Relaxed structures from a DFT study of an N vacancy near the interface of pseudomorphic Al0.25Ga0.75N on GaN(0001)

They can include metastable forms and reference structures, such as a clean host or a free molecule. Learned potentials proposed many of the starting structures, and made any amorphous part.

A periodic cell (Al40Ga280N319, net moment 1 μB), relaxed in HSE06:
639
Lattice="12.7344 11.0283 0 -12.7344 11.0283 0 0 0 25.7721" pbc="T T T"
N 0.003 1.843 0.71
N -4.78 4.595 0.713
N -1.593 4.6 0.71
N 1.58 4.593 0.706
N 4.756 4.568 0.695
N -6.367 7.355 0.668
N -3.189 7.36 0.712
N -0.012 7.357 0.665
N 3.148 7.353 0.695
N 4.841 10.037 0.731
N -11.134 10.107 0.711
N -7.956 10.115 0.712
N -4.772 10.118 0.713
N -1.593 10.12 0.713
N 1.608 10.106 0.713
N 8.001 10.136 0.707
N 11.162 10.117 0.712
N 3.203 12.841 0.673
N -9.555 12.861 0.665
N -6.363 12.887 0.712
N -3.193 12.897 0.672
N 0.005 12.869 0.714
N 6.371 12.864 0.715
N 9.559 12.876 0.668
N -1.588 15.627 0.715
N 1.597 15.614 0.714
N 4.779 15.619 0.713
N -4.804 15.718 0.731
N -3.138 18.402 0.707
N 0.016 18.379 0.669
N 3.19 18.383 0.712
Ga 4.804 6.452 1.223
Ga -3.183 3.676 1.336
Ga -0.006 3.677 1.347
Ga 3.169 3.666 1.334
Ga -4.782 6.438 1.336
Ga -1.593 6.441 1.335
Ga 1.572 6.432 1.334
Ga -9.544 9.192 1.349
Ga -6.364 9.189 1.335
Ga -3.183 9.197 1.348
Ga 0.004 9.19 1.333
Ga 3.203 9.177 1.347
Ga -11.138 11.948 1.335
Ga 1.602 11.945 1.337
Ga 4.797 11.911 1.339
Ga -7.961 11.96 1.333
Ga -4.771 11.962 1.337
Ga -1.602 11.965 1.335
Ga 7.974 11.962 1.34
Ga 11.143 11.956 1.337
Ga -6.37 14.731 1.347
Ga -3.203 14.743 1.339
Ga 3.192 14.684 1.336
Ga -1.569 17.465 1.341
Ga 1.598 17.459 1.337
Ga 4.783 17.463 1.336
Ga 0.011 20.212 1.337
Ga 6.488 9.088 1.361
Ga 9.576 9.203 1.35
Ga 0.001 14.704 1.351
Ga 6.367 14.701 1.351
Ga -4.803 17.618 1.362
N 4.796 6.447 3.232
N -3.182 3.678 3.294
N 0 3.679 3.3
N 3.183 3.678 3.29
N -4.776 6.436 3.293
N -1.59 6.438 3.293
N 1.59 6.435 3.29
N -9.546 9.192 3.301
N -6.365 9.191 3.293
N -3.183 9.194 3.3
N 0.001 9.191 3.29
N 3.188 9.192 3.298
N 6.377 9.192 3.319
N 9.562 9.196 3.304
N 1.596 11.948 3.294
N 4.779 11.944 3.294
N -11.138 11.951 3.293
N -7.959 11.953 3.291
N -4.773 11.954 3.293
N -1.594 11.954 3.292
N 7.967 11.952 3.297
N 11.145 11.952 3.295
N -6.365 14.71 3.298
N -3.184 14.711 3.294
N 0.001 14.706 3.303
N 3.187 14.699 3.293
N 6.369 14.703 3.303
N -4.769 17.47 3.319
N -1.583 17.466 3.298
N 1.596 17.461 3.294
N 4.78 17.462 3.294
N 0.007 20.217 3.295
Ga 0.003 1.841 3.931
Ga -4.774 4.597 3.931
Ga -1.592 4.599 3.93
Ga 1.592 4.598 3.928
Ga 4.777 4.612 3.905
Ga 3.197 7.348 3.905
Ga -6.365 7.355 3.933
Ga -3.183 7.355 3.93
Ga 0.002 7.356 3.931
Ga 6.368 7.354 3.94
Ga -11.138 10.112 3.931
Ga -7.955 10.114 3.929
Ga -4.775 10.115 3.929
Ga -1.589 10.114 3.928
Ga 1.595 10.108 3.927
Ga 4.781 10.108 3.93
Ga 7.971 10.114 3.939
Ga 11.152 10.114 3.933
Ga -9.548 12.871 3.932
Ga -6.367 12.872 3.927
Ga -3.183 12.873 3.931
Ga 0.002 12.866 3.93
Ga 3.188 12.863 3.932
Ga 6.371 12.864 3.933
Ga 9.555 12.87 3.936
Ga -4.774 15.63 3.929
Ga -1.591 15.627 3.933
Ga 1.597 15.623 3.93
Ga 4.777 15.623 3.931
Ga -3.173 18.388 3.939
Ga 0.007 18.382 3.936
Ga 3.188 18.381 3.931
N 0.002 1.84 5.888
N -4.774 4.597 5.888
N -1.591 4.598 5.887
N 1.592 4.597 5.885
N 4.776 4.603 5.87
N -6.366 7.354 5.889
N -3.183 7.354 5.887
N 0.001 7.355 5.886
N 3.189 7.351 5.87
N 6.366 7.352 5.894
N -11.139 10.112 5.888
N -7.957 10.112 5.886
N -4.774 10.113 5.886
N -1.59 10.112 5.885
N 1.594 10.11 5.885
N 4.777 10.11 5.888
N 7.965 10.112 5.894
N 11.148 10.112 5.89
N -9.549 12.869 5.887
N -6.367 12.87 5.885
N -3.182 12.87 5.887
N 0.002 12.867 5.887
N 3.186 12.866 5.888
N 6.369 12.867 5.889
N 9.554 12.869 5.891
N -4.774 15.626 5.888
N -1.59 15.625 5.889
N 1.595 15.624 5.887
N 4.777 15.624 5.888
N -3.178 18.384 5.894
N 0.004 18.382 5.891
N 3.186 18.382 5.888
Ga -3.182 3.679 6.524
Ga 0.001 3.679 6.523
Ga 3.187 3.681 6.515
Ga -4.774 6.435 6.523
Ga -1.59 6.436 6.522
Ga 1.596 6.436 6.515
Ga 4.775 6.434 6.522
Ga -9.548 9.192 6.523
Ga -6.365 9.193 6.523
Ga -3.182 9.193 6.522
Ga 0.001 9.193 6.521
Ga 3.186 9.188 6.517
Ga 6.369 9.192 6.523
Ga 9.556 9.194 6.529
Ga -1.591 11.95 6.522
Ga 1.594 11.947 6.522
Ga 4.777 11.947 6.524
Ga 7.961 11.95 6.527
Ga 11.146 11.95 6.525
Ga -11.14 11.95 6.523
Ga -7.957 11.95 6.521
Ga -4.775 11.951 6.521
Ga -6.369 14.71 6.517
Ga -3.183 14.707 6.524
Ga 0.002 14.705 6.523
Ga 3.186 14.704 6.523
Ga 6.369 14.705 6.524
Ga -4.773 17.463 6.523
Ga -1.588 17.463 6.527
Ga 1.596 17.462 6.524
Ga 4.777 17.462 6.524
Ga 0.004 20.221 6.525
N -3.183 3.678 8.48
N 0.001 3.678 8.481
N 3.185 3.679 8.474
N -4.775 6.434 8.479
N -1.591 6.435 8.478
N 1.594 6.435 8.474
N 4.775 6.434 8.478
N -9.549 9.191 8.482
N -6.366 9.192 8.479
N -3.183 9.192 8.48
N 0 9.192 8.477
N 3.184 9.19 8.477
N 6.369 9.192 8.48
N 9.553 9.192 8.486
N -11.142 11.949 8.479
N -7.958 11.949 8.478
N -4.775 11.949 8.478
N -1.591 11.949 8.478
N 1.593 11.948 8.478
N 4.776 11.948 8.48
N 7.96 11.949 8.482
N 11.144 11.949 8.481
N -6.368 14.707 8.477
N -3.183 14.706 8.48
N 0.001 14.705 8.482
N 3.184 14.705 8.479
N 6.368 14.705 8.482
N -4.774 17.463 8.48
N -1.59 17.462 8.482
N 1.594 17.462 8.48
N 4.776 17.462 8.48
N 0.002 20.22 8.481
Ga 0.001 1.839 9.116
Ga -4.774 4.597 9.116
Ga -1.592 4.598 9.115
Ga 1.595 4.598 9.112
Ga 4.774 4.597 9.115
Ga -6.367 7.354 9.113
Ga -3.183 7.353 9.115
Ga 0.001 7.354 9.11
Ga 3.184 7.352 9.115
Ga 6.368 7.353 9.112
Ga -11.142 10.112 9.116
Ga -7.957 10.112 9.115
Ga -4.776 10.112 9.115
Ga -1.59 10.111 9.115
Ga 1.592 10.11 9.114
Ga 4.777 10.11 9.114
Ga 7.959 10.111 9.117
Ga 11.146 10.112 9.118
Ga -9.55 12.869 9.111
Ga -6.367 12.868 9.113
Ga -3.183 12.868 9.113
Ga 0.001 12.866 9.115
Ga 3.184 12.867 9.114
Ga 6.368 12.866 9.117
Ga 9.552 12.868 9.115
Ga -4.775 15.625 9.114
Ga -1.592 15.625 9.117
Ga 1.594 15.624 9.117
Ga 4.775 15.625 9.116
Ga -3.182 18.38 9.117
Ga 0.002 18.381 9.115
Ga 3.185 18.38 9.116
N 0 1.836 11.073
N -4.774 4.597 11.074
N -1.595 4.597 11.073
N 1.594 4.598 11.07
N 4.772 4.597 11.072
N -6.368 7.353 11.068
N -3.184 7.351 11.072
N 0 7.353 11.066
N 3.183 7.35 11.072
N 6.367 7.353 11.068
N -11.145 10.111 11.074
N -7.957 10.111 11.073
N -4.778 10.112 11.072
N -1.59 10.111 11.072
N 1.589 10.111 11.072
N 4.777 10.111 11.073
N 7.956 10.111 11.075
N 11.145 10.111 11.075
N -9.551 12.867 11.066
N -6.367 12.865 11.072
N -3.184 12.867 11.068
N 0 12.864 11.073
N 3.183 12.867 11.068
N 6.367 12.864 11.075
N 9.55 12.867 11.069
N -4.774 15.625 11.072
N -1.594 15.625 11.074
N 1.594 15.625 11.074
N 4.773 15.625 11.074
N -3.184 18.378 11.075
N 0 18.381 11.07
N 3.183 18.378 11.074
Ga -3.184 3.675 11.711
Ga 0 3.677 11.698
Ga 3.183 3.675 11.709
Ga -4.778 6.435 11.711
Ga -1.59 6.435 11.71
Ga 1.589 6.435 11.709
Ga 4.777 6.435 11.71
Ga -9.551 9.191 11.7
Ga -6.368 9.189 11.711
Ga -3.184 9.191 11.699
Ga 0 9.189 11.709
Ga 3.183 9.191 11.699
Ga 6.366 9.188 11.711
Ga 9.55 9.191 11.701
Ga -11.141 11.949 11.71
Ga -7.961 11.949 11.709
Ga -4.774 11.949 11.71
Ga -1.594 11.949 11.711
Ga 1.593 11.949 11.711
Ga 4.773 11.949 11.711
Ga 7.96 11.949 11.712
Ga 11.14 11.949 11.712
Ga -6.368 14.705 11.699
Ga -3.184 14.703 11.711
Ga 0 14.705 11.7
Ga 3.183 14.702 11.712
Ga 6.367 14.705 11.7
Ga -4.778 17.463 11.711
Ga -1.59 17.463 11.712
Ga 1.59 17.463 11.712
Ga 4.777 17.463 11.711
Ga 0 20.217 11.712
N -0.002 3.676 13.646
N -9.552 9.19 13.648
N -3.185 9.191 13.648
N 3.182 9.191 13.648
N 9.549 9.19 13.649
N -6.369 14.704 13.648
N -0.001 14.704 13.649
N 6.365 14.704 13.649
N -3.186 3.641 13.672
N 3.182 3.641 13.671
N -4.807 6.45 13.672
N -1.564 6.451 13.671
N 1.56 6.451 13.671
N 4.804 6.451 13.671
N -6.369 9.156 13.672
N -0.002 9.156 13.671
N 6.365 9.155 13.672
N -11.114 11.964 13.671
N -7.99 11.965 13.671
N -4.747 11.965 13.671
N -1.623 11.965 13.672
N 1.62 11.965 13.672
N 4.744 11.965 13.672
N 7.987 11.964 13.673
N 11.111 11.964 13.673
N -3.185 14.67 13.672
N 3.182 14.669 13.673
N -4.807 17.479 13.672
N -1.563 17.479 13.674
N 1.56 17.478 13.673
N 4.804 17.478 13.673
N -0.002 20.183 13.673
Ga -0.002 1.84 14.287
Ga -4.779 4.594 14.289
Ga -1.592 4.594 14.287
Ga 1.588 4.594 14.286
Ga 4.775 4.594 14.287
Al -6.369 7.352 14.274
Ga -3.186 7.354 14.287
Al -0.002 7.353 14.273
Ga 3.182 7.354 14.287
Al 6.365 7.352 14.274
Ga -11.142 10.108 14.288
Ga -7.962 10.108 14.288
Ga -4.775 10.109 14.288
Ga -1.595 10.109 14.288
Ga 1.591 10.109 14.288
Ga 4.772 10.108 14.288
Ga 7.959 10.108 14.289
Ga 11.139 10.108 14.289
Al -9.552 12.866 14.273
Ga -6.369 12.868 14.287
Al -3.185 12.867 14.275
Ga -0.002 12.868 14.289
Al 3.182 12.866 14.275
Ga 6.365 12.868 14.289
Al 9.549 12.866 14.275
Ga -4.778 15.622 14.288
Ga -1.592 15.622 14.29
Ga 1.589 15.622 14.29
Ga 4.775 15.622 14.289
Ga -3.185 18.382 14.289
Al -0.002 18.38 14.276
Ga 3.182 18.382 14.289
N -0.003 1.872 16.244
N -4.809 4.577 16.245
N -1.565 4.577 16.244
N 1.558 4.577 16.242
N 4.803 4.576 16.244
N -6.37 7.352 16.17
N -3.187 7.387 16.244
N -0.004 7.353 16.168
N 3.18 7.387 16.244
N 6.364 7.351 16.17
N -11.115 10.09 16.245
N -7.992 10.091 16.245
N -4.748 10.092 16.245
N -1.625 10.092 16.245
N 1.619 10.092 16.245
N 4.743 10.091 16.245
N 7.987 10.09 16.247
N 11.109 10.09 16.247
N -9.554 12.864 16.168
N -6.369 12.9 16.244
N -3.186 12.866 16.17
N -0.003 12.901 16.246
N 3.181 12.865 16.171
N 6.364 12.9 16.247
N 9.547 12.865 16.171
N -4.808 15.606 16.245
N -1.564 15.605 16.247
N 1.559 15.605 16.247
N 4.803 15.605 16.246
N -3.186 18.414 16.247
N -0.003 18.379 16.172
N 3.181 18.414 16.246
Ga -3.187 3.667 16.848
Al -0.004 3.675 16.842
Ga 3.179 3.666 16.844
Ga -4.786 6.437 16.848
Ga -1.589 6.437 16.846
Ga 1.58 6.436 16.844
Ga 4.779 6.436 16.846
Al -9.553 9.189 16.844
Ga -6.37 9.181 16.848
Al -3.186 9.19 16.844
Ga -0.003 9.182 16.847
Al 3.181 9.191 16.843
Ga 6.364 9.181 16.849
Al 9.547 9.189 16.847
Ga -11.139 11.95 16.846
Ga 7.963 11.95 16.85
Ga -7.969 11.95 16.847
Ga -4.77 11.951 16.849
Ga -1.602 11.952 16.849
Ga 1.596 11.951 16.849
Ga 4.765 11.95 16.85
Ga 11.132 11.95 16.848
Al -6.369 14.703 16.842
Ga -3.186 14.696 16.85
Al -0.003 14.704 16.846
Al 6.364 14.703 16.846
Ga -4.785 17.465 16.849
Ga 1.582 17.464 16.849
Ga 4.78 17.465 16.849
Ga -0.003 20.209 16.849
Ga 3.181 14.695 16.85
Ga -1.588 17.465 16.851
N -0.006 3.674 18.734
N -9.554 9.188 18.737
N -3.187 9.19 18.737
N 3.18 9.192 18.735
N 9.546 9.188 18.741
N -6.368 14.702 18.735
N -0.004 14.704 18.739
N 6.363 14.702 18.738
N -3.188 3.636 18.805
N 3.177 3.635 18.8
N 4.802 6.45 18.805
N -4.812 6.451 18.806
N -1.565 6.451 18.804
N 1.551 6.45 18.8
N -6.37 9.152 18.806
N -0.004 9.153 18.805
N 6.363 9.15 18.807
N -11.115 11.963 18.803
N -7.994 11.965 18.804
N -4.745 11.966 18.806
N -1.628 11.967 18.807
N 1.621 11.966 18.808
N 4.74 11.963 18.808
N 7.987 11.963 18.809
N 11.106 11.964 18.805
N -3.188 14.667 18.808
N 3.181 14.664 18.808
N -4.813 17.479 18.807
N -1.564 17.479 18.809
N 1.556 17.478 18.807
N 4.805 17.478 18.807
N -0.004 20.179 18.806
Ga -0.004 1.844 19.408
Ga -4.786 4.59 19.41
Ga -1.59 4.59 19.408
Ga 1.579 4.589 19.404
Ga 4.777 4.584 19.399
Al -6.371 7.351 19.409
Ga -3.188 7.36 19.409
Al -0.007 7.352 19.406
Ga 3.173 7.361 19.399
Al 6.362 7.35 19.407
Ga -11.139 10.103 19.409
Ga -7.969 10.104 19.41
Ga -4.772 10.105 19.41
Ga -1.603 10.106 19.411
Ga 1.594 10.105 19.41
Ga 4.766 10.103 19.412
Ga 7.96 10.102 19.413
Ga 11.133 10.104 19.41
Al -9.555 12.863 19.405
Ga -6.37 12.872 19.409
Al -3.187 12.867 19.411
Ga -0.003 12.874 19.412
Al 3.181 12.864 19.412
Ga 6.363 12.872 19.412
Al 9.547 12.864 19.409
Ga -4.786 15.62 19.412
Ga -1.589 15.618 19.413
Ga 1.582 15.618 19.412
Ga 4.779 15.618 19.412
Ga -3.189 18.386 19.413
Al -0.003 18.378 19.41
Ga 3.181 18.387 19.41
N 6.357 7.347 21.3
N -6.371 7.352 21.299
N -0.01 7.353 21.295
N -9.556 12.86 21.294
N -3.188 12.871 21.302
N 3.183 12.861 21.303
N 9.546 12.863 21.299
N -0.004 18.377 21.3
N -0.005 1.873 21.366
N -4.813 4.575 21.368
N -1.566 4.575 21.366
N 1.552 4.574 21.361
N 4.8 4.564 21.355
N -3.19 7.39 21.367
N 3.167 7.391 21.355
N -11.114 10.087 21.367
N -7.994 10.09 21.368
N -4.746 10.092 21.369
N -1.629 10.093 21.369
N 1.62 10.09 21.368
N 4.743 10.084 21.374
N 7.983 10.084 21.376
N 11.106 10.087 21.367
N -6.37 12.903 21.368
N -0.003 12.903 21.371
N 6.362 12.9 21.371
N -4.814 15.609 21.373
N -1.565 15.603 21.372
N 1.557 15.601 21.371
N 4.804 15.602 21.37
N -3.193 18.413 21.376
N 3.181 18.416 21.369
Ga 4.758 6.425 21.935
Ga -3.189 3.665 21.971
Al -0.007 3.674 21.969
Ga 3.173 3.661 21.963
Ga -4.787 6.436 21.972
Ga -1.592 6.437 21.97
Ga 1.571 6.435 21.964
Al -9.553 9.188 21.973
Ga -6.37 9.181 21.972
Al -3.188 9.191 21.973
Ga -0.005 9.182 21.971
Al 3.178 9.189 21.972
Ga 6.362 9.172 21.977
Al 9.548 9.189 21.974
Ga -11.14 11.948 21.97
Ga 4.766 11.945 21.979
Ga 7.963 11.949 21.973
Ga 11.131 11.949 21.971
Ga -7.97 11.951 21.971
Ga -4.771 11.952 21.973
Ga -1.604 11.954 21.975
Ga 1.596 11.951 21.974
Al -6.372 14.703 21.972
Ga -3.191 14.699 21.979
Al -0.003 14.704 21.976
Ga 3.182 14.691 21.975
Al 6.364 14.701 21.974
Ga -4.794 17.467 21.977
Ga -1.588 17.464 21.974
Ga 1.582 17.463 21.973
Ga 4.78 17.464 21.973
Ga -0.003 20.207 21.972
N -3.189 3.634 23.927
N 3.168 3.627 23.918
N -0.009 3.673 23.862
N 1.538 6.449 23.918
N 4.762 6.427 23.885
N -4.814 6.452 23.928
N -1.567 6.453 23.926
N -9.551 9.189 23.866
N -6.368 9.151 23.929
N -3.186 9.193 23.867
N -0.004 9.153 23.929
N 3.183 9.188 23.865
N 9.552 9.191 23.864
N 4.745 11.949 23.939
N -11.114 11.962 23.926
N -7.995 11.968 23.928
N -4.743 11.971 23.93
N -1.632 11.975 23.932
N 1.625 11.966 23.931
N 7.99 11.96 23.928
N 11.105 11.965 23.927
N -6.37 14.708 23.865
N -3.197 14.679 23.939
N -0.004 14.705 23.869
N 3.184 14.656 23.933
N 6.365 14.699 23.868
N -1.563 17.482 23.928
N 1.557 17.477 23.93
N 4.808 17.478 23.929
N 0 20.175 23.928
N 6.365 9.12 23.957
N -4.837 17.496 23.957
Ga -0.003 1.842 24.53
Ga -4.783 4.591 24.532
Ga -1.594 4.592 24.529
Ga 1.577 4.59 24.526
Ga 4.762 4.573 24.521
Al 6.297 7.312 24.497
Al -6.369 7.352 24.541
Ga -3.189 7.359 24.531
Al -0.012 7.353 24.538
Ga 3.155 7.355 24.521
Ga -11.139 10.104 24.531
Ga -7.964 10.108 24.531
Ga -4.773 10.111 24.532
Ga -1.6 10.112 24.532
Ga 1.595 10.106 24.532
Ga 7.97 10.102 24.537
Ga 11.142 10.107 24.532
Al -9.558 12.861 24.538
Ga -6.37 12.875 24.532
Al -3.19 12.878 24.545
Ga -0.001 12.872 24.533
Al 3.188 12.855 24.545
Ga 6.368 12.866 24.535
Al 9.549 12.864 24.541
Ga -1.591 15.624 24.535
Ga 1.588 15.616 24.533
Ga 4.779 15.617 24.532
Ga -3.183 18.393 24.538
Al 0 18.378 24.542
Ga 3.183 18.384 24.532
Ga 4.774 10.088 24.552
Ga -4.795 15.635 24.552
